Relaxed structures from a DFT study of an interstitial O2 molecule in amorphous In-Ga-Zn oxide (In:Ga:Zn = 4:2:3)

They can include metastable forms and reference structures, such as a clean host or a free molecule. Learned potentials proposed many of the starting structures, and made any amorphous part.

A periodic cell (Ga16In32O98Zn24, net moment 2 μB), relaxed in r2SCAN:
170
Lattice="13.0345 0 0 0 13.0345 0 0 0 13.0345" pbc="T T T"
Zn 8.808 0.068 0.02
In 11.678 2.687 0.053
In 12.508 6.429 0.083
O 10.749 7.723 0.265
In 8.2 4.189 0.389
O 12.807 4.41 0.355
O 0.137 1.232 0.62
O 5.765 0.294 0.785
O 7.708 8.498 0.803
O 8.139 11.491 0.943
O 6.312 3.379 1.024
In 3.192 5.536 0.954
Zn 9.089 7.045 0.954
Zn 1.654 8.484 1.292
In 12.025 12.516 1.349
O 8.361 1.281 1.542
O 4.719 10.071 1.504
Zn 11.398 9.022 1.59
O 3.073 0.878 1.657
Ga 6.602 1.649 1.658
O 12.449 10.563 1.746
O 12.899 7.616 1.83
In 6.161 11.506 1.755
Ga 1.335 1.159 2.016
O 11.157 2.905 2.113
O 8.637 5.465 2.075
O 5.585 7.684 2.062
O 2.688 7.12 2.297
O 2.031 9.985 2.387
O 3.503 4.203 2.483
Zn 5.332 3.908 2.657
Zn 7.862 8.932 2.725
Zn 9.199 11.308 2.694
O 5.309 6.749 2.784
O 9.866 9.368 2.799
O 0.505 12.763 2.934
In 9.769 1.666 2.992
O 10.517 12.688 3.023
Zn 12.535 3.59 3.147
Ga 0.698 10.888 3.229
Zn 4.122 0.723 3.336
O 5.711 1.91 3.272
O 1.101 2.446 3.284
Zn 3.683 10.388 3.278
O 7.396 10.738 3.363
O 4.918 11.975 3.499
Ga 7.881 5.633 3.732
In 0.132 6.903 3.743
O 7.689 7.502 3.982
Ga 3.215 7.575 3.997
O 6.31 4.728 4.118
O 0.547 4.928 4.082
O 8.472 2.813 4.26
In 2.511 3.956 4.254
O 4.376 8.908 4.507
O 12.641 10.073 4.572
In 10.731 9.236 4.718
Zn 1.032 1.152 4.814
O 10.911 1.784 4.829
O 11.385 7.262 4.761
O 2.159 11.037 4.76
Zn 6.197 11.195 4.799
O 3.02 0.919 4.908
O 1.54 7.863 4.868
O 3.369 5.985 4.969
In 6.485 2.575 5.126
O 9.89 11.043 5.287
In 11.155 12.761 5.253
Ga 9.888 3.247 5.386
O 4.241 3.345 5.434
O 11.22 4.537 5.387
O 8.734 5.428 5.35
Zn 3.316 12.197 5.7
Ga 7.603 7.972 5.757
O 0.026 0.026 5.946
O 1.439 2.975 5.918
In 5.123 5.302 5.913
Ga 10.351 6.206 5.893
In 1.227 9.63 5.936
O 7.103 9.754 6.075
O 6.915 0.857 6.282
In 0.01 4.36 6.372
O 9.395 8.024 6.375
O 5.004 11.409 6.366
O 6.116 7.187 6.559
In 4.994 9.182 6.593
Zn 2.46 6.762 6.666
In 3.159 2.095 6.831
O 6.465 3.86 6.825
In 8.678 10.986 6.942
O 9.262 3.191 7.125
O 2.928 8.705 7.057
Zn 8.104 4.978 7.199
O 10.184 12.987 7.208
O 0.804 6.025 7.262
O 2.904 0.015 7.512
O 0.42 10.503 7.623
In 8.493 1.239 7.699
O 3.901 5.704 7.667
O 10.027 5.768 7.699
In 0.96 12.469 7.733
In 5.596 12.908 7.746
O 4.822 1.903 8.174
O 12.249 3.887 8.303
O 11.729 8.006 8.35
Ga 9.9 8.072 8.269
O 7.688 12.262 8.313
Ga 10.423 3.934 8.494
O 9.321 9.866 8.514
Ga 6.05 3.372 8.64
Ga 11.125 0.392 8.798
O 2.26 2.789 8.754
O 7.058 5.189 8.842
O 5.122 9.364 8.766
O 12.921 0.677 8.978
Zn 2.857 4.653 8.958
In 3.017 8.986 9.138
Zn 12.823 9.456 9.073
O 10.128 1.875 9.186
O 7.251 2.072 9.245
In 5.274 6.326 9.183
In 12.96 6.427 9.158
Zn 0.358 2.607 9.256
O 1.18 8.128 9.677
O 5.082 12.523 9.731
O 4.759 4.204 9.829
Zn 3.664 1.933 9.869
O 2.297 10.811 9.913
O 9.376 7.537 9.959
In 8.743 11.352 10.039
O 10.698 12.099 9.952
O 9.671 4.301 10.092
O 1.444 5.235 10.125
O 3.731 7.284 10.136
Ga 6.04 9.188 10.344
In 8.3 5.811 10.442
O 6.615 7.37 10.476
Ga 3.463 12.077 10.462
Zn 6.375 0.643 10.675
In 8.794 2.455 10.771
O 12.311 9.834 10.915
O 2.587 0.649 11.019
O 7.243 10.365 11.009
O 12.08 6.674 11.095
O 8.179 0.339 11.223
O 0.04 2.526 11.242
Zn 2.134 7.153 11.164
In 10.799 8.361 11.222
O 4.989 1.815 11.434
O 7.28 3.848 11.51
Zn 0.692 0.706 11.612
Zn 1.1 10.36 11.573
Ga 11.398 11.483 11.563
O 9.894 10.251 11.763
In 1.277 4.15 11.885
In 5.208 3.877 11.979
O 5.135 8.972 11.974
O 0.127 11.982 12.07
O 3.863 11.675 12.24
O 8.159 6.146 12.52
O 9.69 2.906 12.64
O 3.145 3.751 12.642
In 6.308 7.338 12.637
O 2.253 9.144 12.557
Zn 8.207 10.025 12.714
In 3.915 0.684 12.849
O 1.621 6.289 12.781
O 10.721 12.832 12.821
Ga 3.903 9.957 12.92
O 5.041 5.773 13.002

A periodic cell (Ga16In32O98Zn24, net moment 2 μB), relaxed in HSE06:
170
Lattice="13.0345 0 0 0 13.0345 0 0 0 13.0345" pbc="T T T"
Zn 8.795 0.057 0.02
In 11.677 2.722 0.066
In 12.53 6.447 0.085
O 12.801 4.433 0.315
O 10.767 7.714 0.265
In 8.191 4.185 0.376
O 0.094 1.235 0.631
O 5.753 0.3 0.829
O 7.709 8.467 0.799
Zn 9.096 7.023 0.925
O 8.114 11.474 0.936
O 6.322 3.378 1.042
In 3.207 5.541 0.955
Zn 1.68 8.474 1.307
In 12.011 12.511 1.363
O 4.712 10.106 1.49
O 3.053 0.889 1.631
O 8.359 1.268 1.555
Zn 11.41 9.012 1.602
Ga 6.607 1.656 1.675
O 12.438 10.57 1.76
In 6.156 11.507 1.766
O 12.909 7.598 1.851
Ga 1.319 1.164 2.003
O 11.151 2.93 2.119
O 8.625 5.453 2.059
O 5.544 7.727 2.105
O 2.745 7.128 2.293
O 2.023 9.974 2.411
O 3.5 4.223 2.494
Zn 5.325 3.897 2.676
Zn 7.889 8.933 2.722
Zn 9.191 11.319 2.675
O 5.391 6.746 2.762
O 9.88 9.386 2.81
O 0.509 12.759 2.913
In 9.765 1.689 2.983
O 10.498 12.709 3.038
Zn 12.524 3.582 3.19
Ga 0.692 10.887 3.229
Zn 4.118 0.723 3.313
O 5.713 1.914 3.288
O 1.097 2.448 3.275
Zn 3.681 10.39 3.27
O 7.395 10.737 3.359
O 4.916 11.976 3.505
Ga 7.887 5.624 3.726
In 0.108 6.907 3.769
O 7.727 7.494 3.985
Ga 3.202 7.574 4.009
O 6.315 4.732 4.13
O 0.55 4.944 4.082
O 8.463 2.805 4.257
In 2.504 3.97 4.254
O 4.36 8.91 4.519
O 12.664 10.031 4.564
In 10.749 9.257 4.713
Zn 1.047 1.145 4.797
O 10.889 1.816 4.817
O 11.37 7.279 4.775
O 2.152 11.051 4.773
Zn 6.188 11.189 4.795
O 3.026 0.926 4.897
O 1.532 7.851 4.876
O 3.371 5.99 4.981
In 6.489 2.585 5.131
O 8.767 5.378 5.326
O 9.918 11.04 5.329
In 11.108 12.807 5.258
Ga 9.868 3.286 5.378
O 4.227 3.359 5.437
O 11.241 4.542 5.399
Zn 3.325 12.209 5.701
Ga 7.601 7.98 5.751
O 13.023 0.032 5.901
O 1.438 2.986 5.908
In 5.118 5.303 5.916
Ga 10.349 6.204 5.9
In 1.249 9.629 5.926
O 7.105 9.759 6.073
O 6.919 0.881 6.295
In 0.009 4.347 6.401
O 9.377 8.001 6.397
O 5.01 11.417 6.381
O 6.112 7.194 6.527
In 4.996 9.178 6.593
Zn 2.461 6.751 6.677
In 3.152 2.099 6.82
O 6.456 3.866 6.826
In 8.674 10.976 6.947
O 9.261 3.182 7.121
O 2.936 8.698 7.057
Zn 8.107 4.966 7.2
O 10.172 13.01 7.211
O 0.81 6 7.291
O 2.848 0.037 7.487
O 0.454 10.508 7.609
In 8.489 1.247 7.704
O 3.915 5.7 7.679
O 10.023 5.746 7.694
In 0.915 12.488 7.671
In 5.619 12.916 7.738
O 4.813 1.899 8.156
O 12.234 3.833 8.29
Ga 9.908 8.081 8.271
O 7.696 12.258 8.303
O 11.734 8.002 8.353
Ga 10.418 3.925 8.489
O 9.326 9.87 8.509
Ga 6.039 3.366 8.633
O 2.26 2.785 8.749
Ga 11.1 0.393 8.809
O 7.053 5.191 8.844
O 5.127 9.359 8.758
O 12.894 0.666 8.944
Zn 2.853 4.644 8.962
In 3.031 8.981 9.128
Zn 12.832 9.465 9.057
O 10.1 1.869 9.195
O 7.24 2.074 9.239
In 5.268 6.3 9.207
In 12.99 6.462 9.176
Zn 0.358 2.583 9.264
O 1.197 8.143 9.677
O 5.067 12.555 9.706
O 4.766 4.197 9.834
Zn 3.657 1.899 9.857
O 2.333 10.78 9.934
O 9.396 7.531 9.955
In 8.74 11.34 10.033
O 10.673 12.107 9.967
O 9.652 4.293 10.081
O 1.446 5.245 10.133
O 3.742 7.292 10.133
Ga 6.038 9.173 10.336
In 8.312 5.816 10.42
O 6.617 7.361 10.467
Ga 3.471 12.07 10.457
Zn 6.366 0.666 10.665
In 8.784 2.457 10.776
O 12.304 9.835 10.898
O 2.59 0.626 11.03
O 7.247 10.35 10.986
O 12.105 6.697 11.103
O 8.165 0.355 11.229
Zn 2.154 7.178 11.181
In 10.81 8.358 11.223
O 0.065 2.527 11.255
O 4.969 1.814 11.451
O 7.266 3.817 11.524
Zn 0.694 0.701 11.635
Zn 1.099 10.357 11.562
Ga 11.389 11.469 11.564
O 9.89 10.225 11.751
In 1.281 4.164 11.881
In 5.203 3.869 11.985
O 5.155 8.96 11.977
O 0.115 11.977 12.061
O 3.909 11.671 12.22
O 8.161 6.127 12.491
O 9.697 2.917 12.636
O 3.145 3.794 12.635
In 6.321 7.323 12.617
O 2.264 9.155 12.568
Zn 8.199 10.011 12.705
O 1.634 6.305 12.796
O 10.702 12.766 12.849
In 3.929 0.653 12.85
Ga 3.919 9.956 12.905
O 5.057 5.771 13.006

A periodic cell (Ga16In32O98Zn24, charge -1, net moment 1 μB), relaxed in r2SCAN:
170
Lattice="13.0345 0 0 0 13.0345 0 0 0 13.0345" pbc="T T T"
Zn 8.923 0.118 0.009
O 12.837 4.205 0.223
In 8.236 4.106 0.34
In 12.497 6.261 0.295
O 0.457 1.128 0.415
O 10.806 7.718 0.403
O 5.852 0.24 0.74
O 7.73 8.482 0.752
In 3.277 5.562 0.923
Zn 9.121 6.98 0.939
O 8.235 11.535 0.933
O 6.316 3.318 0.974
Zn 1.739 8.493 1.279
O 4.769 10.014 1.44
O 8.444 1.368 1.54
In 11.958 12.86 1.497
O 3.206 0.901 1.621
Ga 6.654 1.603 1.633
Zn 11.511 9.134 1.567
O 12.353 10.82 1.744
In 6.206 11.455 1.7
Ga 1.464 1.249 1.915
O 11.45 2.002 1.857
O 13.028 7.709 1.878
O 8.586 5.362 2.003
O 3.048 7.28 2.15
O 11.523 5.135 2.165
O 2.011 10.128 2.242
O 3.518 4.274 2.494
Zn 5.328 3.868 2.599
Zn 7.895 8.936 2.643
O 9.886 9.429 2.711
Zn 9.213 11.364 2.729
O 0.584 12.924 2.965
In 9.799 1.748 3.103
Zn 12.422 3.41 3.092
O 10.964 5.925 3.082
Ga 0.709 11.036 3.127
O 5.756 1.895 3.239
O 1.164 2.537 3.174
Zn 3.676 10.38 3.179
Zn 4.176 0.709 3.318
O 7.415 10.721 3.327
O 10.48 12.758 3.283
O 4.928 11.948 3.418
Ga 7.825 5.622 3.629
O 7.406 7.441 3.727
In 0.016 6.874 3.791
Ga 3.284 7.6 3.921
O 6.282 4.718 4.062
In 2.48 3.996 4.236
O 0.519 4.944 4.229
O 8.499 2.75 4.396
O 11.175 2.732 4.469
O 4.388 8.96 4.469
In 10.716 9.301 4.611
O 12.538 10.458 4.561
Zn 1.071 1.186 4.72
O 1.553 7.936 4.71
O 2.158 11.042 4.693
Zn 6.144 11.168 4.734
O 3.062 0.919 4.872
O 3.369 6.038 4.941
In 6.482 2.595 5.102
O 8.855 5.435 5.17
O 11.684 7.565 5.182
Ga 9.875 3.739 5.33
O 9.832 11.031 5.341
In 11.389 12.409 5.256
O 4.239 3.37 5.413
Ga 7.462 7.983 5.487
Zn 3.314 12.189 5.658
O 9.256 8.252 5.802
In 1.168 9.645 5.828
O 1.444 2.953 5.886
In 5.12 5.311 5.891
O 0.105 0.114 5.969
Ga 10.251 6.588 5.988
O 6.961 9.731 5.966
O 11.146 4.96 6.104
O 6.903 0.847 6.221
In 0.036 4.386 6.348
O 4.988 11.417 6.337
O 6.09 7.177 6.406
Zn 2.479 6.817 6.596
In 4.942 9.17 6.572
In 3.177 2.079 6.791
O 6.511 3.89 6.79
In 8.572 10.717 6.89
O 10.37 0.151 7.027
O 2.872 8.732 7.026
O 9.303 3.259 7.092
Zn 8.059 5.047 7.256
In 8.562 1.21 7.505
O 1.068 5.837 7.458
O 0.294 10.467 7.522
O 2.948 13.032 7.484
O 3.943 5.735 7.667
O 9.355 6.433 7.664
In 1.043 12.379 7.734
In 5.645 12.906 7.691
O 4.864 1.884 8.121
O 7.826 12.21 8.193
O 12.319 3.865 8.35
O 11.662 7.838 8.447
Ga 10.53 3.581 8.488
O 9.232 9.712 8.525
Ga 6.103 3.324 8.616
Zn 2.542 4.765 8.639
Ga 9.815 7.963 8.586
Ga 11.209 0.33 8.684
O 2.296 2.827 8.664
O 5.129 9.318 8.736
O 12.992 0.608 8.931
O 6.978 5.098 8.917
Zn 12.785 9.368 8.992
O 7.336 1.995 9.134
In 3.035 8.922 9.13
O 10.213 1.805 9.168
Zn 0.442 2.52 9.178
In 12.958 6.359 9.282
In 5.163 6.151 9.351
O 1.176 8.116 9.658
O 5.216 12.426 9.667
Zn 3.741 2.103 9.848
O 2.356 10.831 9.753
O 10.743 12.042 9.838
O 4.761 4.034 9.862
O 9.668 4.292 9.903
In 8.787 11.35 10.004
O 1.485 5.24 10.185
O 3.696 7.268 10.223
O 9.403 7.543 10.319
Ga 6.094 9.136 10.293
Ga 3.546 12.077 10.343
In 8.303 5.762 10.442
O 6.611 7.307 10.448
Zn 6.442 0.587 10.629
In 8.808 2.427 10.699
O 12.335 9.802 10.837
O 2.735 0.671 10.884
O 7.323 10.303 10.964
O 0.133 2.451 11.12
O 8.251 0.303 11.193
Zn 2.068 7.157 11.241
O 12.192 6.658 11.271
O 5.105 1.752 11.428
In 10.935 8.357 11.409
Zn 1.152 10.314 11.434
Zn 0.869 0.652 11.504
O 7.329 3.792 11.465
Ga 11.479 11.528 11.508
O 9.991 10.322 11.807
O 0.225 11.952 11.789
In 1.349 4.075 11.876
O 5.194 8.965 11.926
In 5.265 3.808 11.999
O 3.878 11.643 12.145
O 9.765 2.92 12.52
O 8.17 6.082 12.519
O 2.287 9.116 12.478
O 3.221 3.716 12.649
In 6.35 7.333 12.63
Zn 8.287 10.038 12.701
O 10.865 12.988 12.734
In 3.988 0.631 12.794
In 11.763 2.455 12.849
O 1.619 6.236 12.873
Ga 3.941 9.93 12.855
O 5.127 5.746 12.993

A periodic cell (Ga16In32O98Zn24, charge -1, net moment 1 μB), relaxed in HSE06:
170
Lattice="13.0345 0 0 0 13.0345 0 0 0 13.0345" pbc="T T T"
Zn 8.911 0.101 0.007
O 12.835 4.24 0.189
In 8.232 4.1 0.329
In 12.519 6.286 0.288
O 0.435 1.141 0.418
O 10.818 7.716 0.394
O 7.733 8.458 0.74
O 5.841 0.248 0.784
In 3.287 5.57 0.931
Zn 9.129 6.963 0.916
O 8.204 11.517 0.925
O 6.322 3.32 0.983
Zn 1.751 8.495 1.305
O 4.765 10.029 1.44
O 8.439 1.357 1.545
In 11.956 12.864 1.49
O 3.192 0.916 1.604
Ga 6.657 1.615 1.65
Zn 11.508 9.129 1.584
In 6.194 11.46 1.712
O 11.436 1.997 1.842
O 12.335 10.83 1.766
Ga 1.454 1.256 1.907
O 13.027 7.699 1.894
O 8.571 5.35 1.987
O 11.543 5.14 2.168
O 3.057 7.277 2.171
O 1.987 10.12 2.287
O 3.515 4.294 2.504
Zn 5.322 3.867 2.612
Zn 7.889 8.932 2.629
O 9.884 9.43 2.726
Zn 9.202 11.357 2.709
O 0.579 12.931 2.945
O 10.963 5.914 3.047
In 9.793 1.745 3.091
Zn 12.418 3.407 3.103
Ga 0.684 11.046 3.143
O 1.162 2.551 3.16
Zn 3.665 10.389 3.18
Zn 4.174 0.719 3.303
O 5.761 1.903 3.255
O 7.403 10.718 3.318
O 10.454 12.76 3.289
O 4.917 11.952 3.426
Ga 7.823 5.617 3.617
O 7.406 7.434 3.715
In 0.027 6.878 3.806
Ga 3.282 7.604 3.94
O 6.285 4.718 4.069
In 2.478 4.006 4.239
O 0.534 4.961 4.249
O 8.501 2.741 4.39
O 11.156 2.722 4.447
O 4.372 8.975 4.483
In 10.708 9.307 4.621
O 12.528 10.459 4.58
Zn 1.079 1.199 4.703
O 1.55 7.941 4.73
O 2.138 11.072 4.721
Zn 6.131 11.155 4.731
O 3.064 0.933 4.863
O 3.373 6.048 4.958
In 6.499 2.607 5.106
O 11.662 7.563 5.148
O 8.856 5.423 5.153
In 11.343 12.419 5.248
Ga 9.876 3.73 5.323
O 4.231 3.384 5.417
O 9.831 11.017 5.378
Ga 7.454 7.977 5.471
Zn 3.332 12.207 5.658
O 9.245 8.241 5.783
In 1.184 9.655 5.828
O 0.05 0.147 5.918
O 1.448 2.97 5.883
In 5.116 5.309 5.896
Ga 10.246 6.575 5.955
O 6.955 9.723 5.963
O 11.155 4.954 6.065
O 6.912 0.872 6.237
In 0.036 4.391 6.36
O 6.08 7.177 6.383
O 4.999 11.428 6.353
Zn 2.486 6.81 6.615
In 4.946 9.166 6.576
In 3.176 2.089 6.784
O 6.505 3.895 6.791
In 8.556 10.689 6.899
O 10.359 0.161 7.03
O 2.888 8.726 7.034
O 9.306 3.253 7.085
Zn 8.073 5.038 7.262
O 2.899 0.02 7.46
In 8.563 1.21 7.511
O 1.058 5.838 7.476
O 0.347 10.487 7.524
O 9.38 6.432 7.642
In 0.992 12.433 7.645
O 3.951 5.721 7.68
In 5.667 12.915 7.688
O 4.86 1.879 8.11
O 7.833 12.195 8.185
O 12.306 3.795 8.305
Ga 10.527 3.557 8.488
O 11.685 7.859 8.461
O 9.233 9.692 8.518
Ga 6.102 3.319 8.611
Zn 2.529 4.759 8.643
Ga 9.838 7.95 8.577
Ga 11.185 0.323 8.692
O 2.299 2.822 8.664
O 5.147 9.301 8.731
O 12.966 0.598 8.907
O 6.983 5.098 8.917
Zn 12.801 9.4 8.995
O 7.333 1.994 9.129
In 3.06 8.919 9.127
O 10.186 1.792 9.171
Zn 0.44 2.504 9.181
In 12.999 6.423 9.305
In 5.165 6.129 9.36
O 5.211 12.451 9.65
O 1.201 8.147 9.675
Zn 3.741 2.083 9.843
O 2.414 10.786 9.816
O 10.725 12.036 9.845
O 4.781 4.026 9.87
O 9.657 4.277 9.891
In 8.785 11.331 9.993
O 1.478 5.251 10.188
O 3.711 7.266 10.213
O 9.428 7.514 10.303
Ga 6.097 9.111 10.292
In 8.311 5.753 10.433
Ga 3.565 12.07 10.358
O 6.611 7.287 10.452
Zn 6.438 0.605 10.621
In 8.802 2.423 10.703
O 12.33 9.801 10.844
O 2.745 0.653 10.905
O 7.325 10.287 10.94
O 0.148 2.458 11.13
O 8.242 0.311 11.194
O 12.213 6.687 11.276
Zn 2.104 7.192 11.268
O 5.095 1.752 11.45
In 10.934 8.355 11.404
Zn 1.159 10.316 11.431
Zn 0.871 0.65 11.521
O 7.322 3.769 11.475
Ga 11.472 11.516 11.512
O 9.982 10.299 11.791
O 0.215 11.95 11.787
In 1.353 4.093 11.87
O 5.212 8.948 11.933
In 5.262 3.803 12.007
O 3.932 11.642 12.152
O 9.773 2.926 12.513
O 8.173 6.063 12.499
O 2.3 9.126 12.505
O 3.218 3.755 12.641
In 6.36 7.311 12.623
Zn 8.275 10.028 12.687
In 4.004 0.613 12.803
Ga 3.961 9.926 12.848
O 10.848 12.932 12.754
In 11.771 2.495 12.858
O 1.636 6.253 12.886
O 5.133 5.743 13.001

A periodic cell (Ga16In32O96Zn24), relaxed in r2SCAN:
168
Lattice="13.0345 0 0 0 13.0345 0 0 0 13.0345" pbc="T T T"
Zn 8.897 0.121 0.019
In 12.511 6.387 0.156
O 12.733 4.346 0.34
In 8.241 4.158 0.359
O 10.784 7.745 0.354
O 0.417 1.174 0.458
O 5.851 0.263 0.74
O 7.689 8.508 0.759
In 3.256 5.563 0.935
Zn 9.09 7.042 0.922
O 8.204 11.541 0.936
O 6.343 3.348 0.996
Zn 1.716 8.491 1.248
O 4.735 10.033 1.44
Zn 11.464 9.156 1.541
In 11.948 12.853 1.508
O 3.21 0.848 1.629
O 8.439 1.337 1.575
Ga 6.656 1.62 1.641
O 12.35 10.805 1.734
In 6.18 11.474 1.709
O 12.968 7.67 1.837
Ga 1.477 1.189 1.928
O 11.449 2.104 1.938
O 8.764 5.39 2.036
O 2.918 7.231 2.194
O 1.983 10.06 2.296
O 3.513 4.257 2.487
Zn 5.328 3.882 2.609
Zn 7.859 8.969 2.648
O 9.855 9.447 2.685
Zn 9.197 11.382 2.717
O 0.567 12.885 2.968
In 9.776 1.72 3.133
Ga 0.678 10.998 3.133
O 5.752 1.907 3.244
O 1.245 2.438 3.233
Zn 3.662 10.387 3.195
Zn 4.184 0.713 3.335
Zn 12.49 3.211 3.269
O 7.404 10.751 3.335
O 10.499 12.747 3.271
O 4.917 11.948 3.433
Ga 7.856 5.632 3.608
In 0.105 6.82 3.72
O 7.474 7.457 3.749
Ga 3.252 7.599 3.943
O 6.3 4.751 4.04
O 0.438 4.845 4.095
In 2.496 3.972 4.234
O 8.492 2.734 4.421
O 4.371 8.944 4.468
O 11.164 2.596 4.575
In 10.694 9.3 4.585
O 12.534 10.415 4.579
O 11.467 7.39 4.749
O 2.165 11.058 4.697
Zn 1.129 1.099 4.761
O 1.514 7.909 4.765
Zn 6.155 11.202 4.752
O 3.104 0.912 4.916
O 3.342 6.019 4.94
In 6.468 2.595 5.116
O 8.871 5.399 5.142
O 9.838 11.04 5.333
In 11.389 12.425 5.283
O 4.258 3.373 5.415
Ga 9.871 3.683 5.367
Ga 7.497 7.996 5.511
Zn 3.32 12.179 5.698
In 1.188 9.672 5.846
O 1.461 2.973 5.887
In 5.125 5.325 5.88
Ga 10.236 6.542 5.919
O 9.295 8.265 5.889
O 0.118 0.09 6.009
O 11.18 4.934 6.001
O 6.981 9.74 5.968
O 6.894 0.857 6.244
In 0.034 4.354 6.371
O 6.106 7.184 6.406
O 5.001 11.417 6.353
Zn 2.488 6.825 6.616
In 4.958 9.175 6.568
In 3.184 2.095 6.816
O 6.51 3.906 6.793
In 8.586 10.745 6.898
O 2.882 8.744 7.016
O 10.362 0.155 7.053
O 9.303 3.273 7.13
Zn 8.057 5.046 7.265
O 1.059 5.835 7.432
O 2.954 0.009 7.515
In 8.552 1.22 7.537
O 0.3 10.488 7.532
O 9.413 6.368 7.637
O 3.939 5.738 7.659
In 5.634 12.919 7.71
In 1.053 12.387 7.813
O 4.857 1.909 8.146
O 7.817 12.223 8.206
O 11.671 7.86 8.331
O 12.298 3.906 8.374
Ga 10.512 3.601 8.542
Ga 9.818 7.961 8.496
O 9.25 9.726 8.523
Ga 6.095 3.346 8.628
Ga 11.207 0.356 8.706
O 2.275 2.847 8.68
Zn 2.551 4.78 8.67
O 5.119 9.351 8.73
O 6.974 5.117 8.921
O 12.988 0.651 8.973
Zn 12.761 9.38 8.982
In 3.022 8.973 9.117
O 10.203 1.823 9.198
O 7.327 2.02 9.156
Zn 0.427 2.567 9.232
In 12.945 6.381 9.221
In 5.165 6.18 9.333
O 1.168 8.136 9.624
O 2.32 10.885 9.735
O 5.197 12.457 9.686
Zn 3.725 2.139 9.871
O 4.748 4.07 9.873
O 10.729 12.073 9.861
O 9.663 4.305 9.962
In 8.778 11.364 10.003
O 1.448 5.259 10.189
O 3.694 7.304 10.187
O 9.394 7.547 10.239
Ga 6.077 9.16 10.288
Ga 3.518 12.121 10.342
In 8.287 5.783 10.452
O 6.596 7.33 10.454
Zn 6.429 0.617 10.639
In 8.793 2.442 10.735
O 12.316 9.836 10.824
O 2.705 0.711 10.905
O 7.313 10.316 10.96
O 8.235 0.324 11.208
O 0.097 2.527 11.192
O 12.146 6.724 11.175
Zn 2.071 7.165 11.183
O 5.089 1.789 11.441
In 10.87 8.416 11.35
Zn 1.127 10.351 11.433
Zn 0.84 0.701 11.542
O 7.32 3.827 11.486
Ga 11.462 11.562 11.524
O 9.968 10.352 11.818
O 0.206 11.989 11.819
In 1.297 4.141 11.928
O 5.166 8.993 11.917
In 5.255 3.842 12.01
O 3.848 11.665 12.137
O 8.138 6.121 12.534
O 2.26 9.146 12.473
O 9.744 2.932 12.568
In 6.311 7.364 12.625
O 3.185 3.754 12.654
Zn 8.248 10.063 12.7
In 3.99 0.644 12.795
O 1.621 6.272 12.832
Ga 3.917 9.958 12.848
O 10.844 13.004 12.774
In 11.739 2.533 12.928
O 5.11 5.767 13.025
